Relaxed crystal structures

LaIBr2 (Pmmn), relaxed in r2SCAN+rVV10:
{"group": "Pmmn", "origin": 2, "cell": {"a": 4.278, "b": 9.34, "c": 7.436}, "sites": [["La", "2b", 0.25, 0.75, 0.9821], ["I", "2a", 0.25, 0.25, 0.334], ["Br", "4e", 0.25, 0.4319, 0.8259]]}

LaHgI3Br2 (Pm), relaxed in r2SCAN+rVV10:
{"group": "Pm", "cell": {"a": 9.159, "b": 4.329, "c": 14.197, "beta": 99.67}, "sites": [["La", "1b", 0.0024, 0.5, 0.0094], ["La", "1a", 0.4963, 0, 0.987], ["I", "1a", 0.0458, 0, 0.1764], ["I", "1b", 0.4533, 0.5, 0.8202], ["Br", "1b", 0.3413, 0.5, 0.0909], ["Br", "1b", 0.7054, 0.5, 0.0909], ["Br", "1a", 0.157, 0, 0.9051], ["Br", "1a", 0.7934, 0, 0.9061], ["I", "1b", 0.3503, 0.5, 0.3745], ["I", "1b", 0.8401, 0.5, 0.3728], ["Hg", "1b", 0.124, 0.5, 0.4885], ["Hg", "1b", 0.6284, 0.5, 0.4973], ["I", "1a", 0.1572, 0, 0.6183], ["I", "1a", 0.6637, 0, 0.6262]]}

LaHgI5 (Pm), relaxed in r2SCAN+rVV10:
{"group": "Pm", "cell": {"a": 9.721, "b": 4.419, "c": 14.424, "beta": 99.69}, "sites": [["La", "1b", 0.0024, 0.5, 0.0097], ["La", "1a", 0.495, 0, 0.9797], ["I", "1a", 0.0432, 0, 0.1728], ["I", "1b", 0.4543, 0.5, 0.8169], ["I", "1b", 0.3405, 0.5, 0.0986], ["I", "1b", 0.7088, 0.5, 0.099], ["I", "1a", 0.1567, 0, 0.8904], ["I", "1a", 0.7885, 0, 0.8906], ["I", "1b", 0.3453, 0.5, 0.3776], ["I", "1b", 0.8449, 0.5, 0.38], ["Hg", "1b", 0.1228, 0.5, 0.4853], ["Hg", "1b", 0.6208, 0.5, 0.4868], ["I", "1a", 0.158, 0, 0.6097], ["I", "1a", 0.6483, 0, 0.611]]}

LaI5 (P21212), relaxed in r2SCAN+rVV10:
{"group": "P2_12_12", "cell": {"a": 4.411, "b": 10.074, "c": 11.258}, "sites": [["La", "2b", 0, 0.5, 0.9928], ["I", "2a", 0, 0, 0.2098], ["I", "4c", 0.495, 0.3144, 0.1344], ["I", "4c", 0.3583, 0.1223, 0.5213]]}

LaMgAsI2 (P3m1), relaxed in r2SCAN+rVV10:
{"group": "P3m1", "cell": {"a": 4.308, "c": 10.281}, "sites": [["As", "1a", 0, 0, 0], ["La", "1b", "1/3", "2/3", 0.1519], ["I", "1c", "2/3", "1/3", 0.361], ["Mg", "1c", "2/3", "1/3", 0.8581], ["I", "1b", "1/3", "2/3", 0.6963]]}

LaMgAsI2 (P2/m), relaxed in r2SCAN+rVV10:
{"group": "P2/m", "cell": {"a": 7.41, "b": 4.257, "c": 10.677, "beta": 91.85}, "sites": [["As", "1a", 0, 0, 0], ["As", "1e", 0.5, 0.5, 0], ["La", "2n", 0.8353, 0.5, 0.1612], ["Mg", "2m", 0.3355, 0, 0.1287], ["I", "2m", 0.6814, 0, 0.3522], ["I", "2n", 0.2188, 0.5, 0.3133]]}

LaCdAsI2 (R3m), relaxed in r2SCAN+rVV10:
{"group": "R3m", "cell": {"a": 4.411, "c": 31.545}, "sites": [["As", "3a", 0, 0, 0], ["La", "3a", 0, 0, 0.3826], ["I", "3a", 0, 0, 0.7805], ["Cd", "3a", 0, 0, 0.6293], ["I", "3a", 0, 0, 0.5454]]}

Li4LaAsI4 (I4/mmm), relaxed in r2SCAN+rVV10:
{"group": "I4/mmm", "cell": {"a": 4.349, "c": 32.797}, "sites": [["La", "2a", 0, 0, 0], ["As", "2b", 0, 0, 0.5], ["I", "4e", 0, 0, 0.1061], ["Li", "8g", 0, 0.5, 0.1546], ["I", "4e", 0, 0, 0.296]]}

Li2LaAsI2 (I4/mmm), relaxed in r2SCAN+rVV10:
{"group": "I4/mmm", "cell": {"a": 4.267, "c": 18.954}, "sites": [["La", "2a", 0, 0, 0], ["As", "2b", 0, 0, 0.5], ["I", "4e", 0, 0, 0.1722], ["Li", "4e", 0, 0, 0.36]]}

Li2La2AsI5 (Cmmm), relaxed in r2SCAN+rVV10:
{"group": "Cmmm", "cell": {"a": 6.295, "b": 17.941, "c": 6.283}, "sites": [["As", "2a", 0, 0, 0], ["La", "2b", 0.5, 0, 0], ["La", "2d", 0, 0, 0.5], ["I", "2c", 0.5, 0, 0.5], ["Li", "4i", 0, 0.1535, 0], ["I", "4i", 0, 0.3275, 0], ["I", "4j", 0, 0.1715, 0.5]]}

LaSnI5 (Cmcm), relaxed in r2SCAN+rVV10:
{"group": "Cmcm", "cell": {"a": 4.442, "b": 28.103, "c": 9.809}, "sites": [["La", "4c", 0, 0.2432, 0.25], ["I", "4c", 0, 0.6601, 0.25], ["I", "8f", 0, 0.198, 0.5648], ["I", "4c", 0, 0.4053, 0.25], ["Sn", "4c", 0, 0.5022, 0.25], ["I", "4a", 0, 0, 0]]}
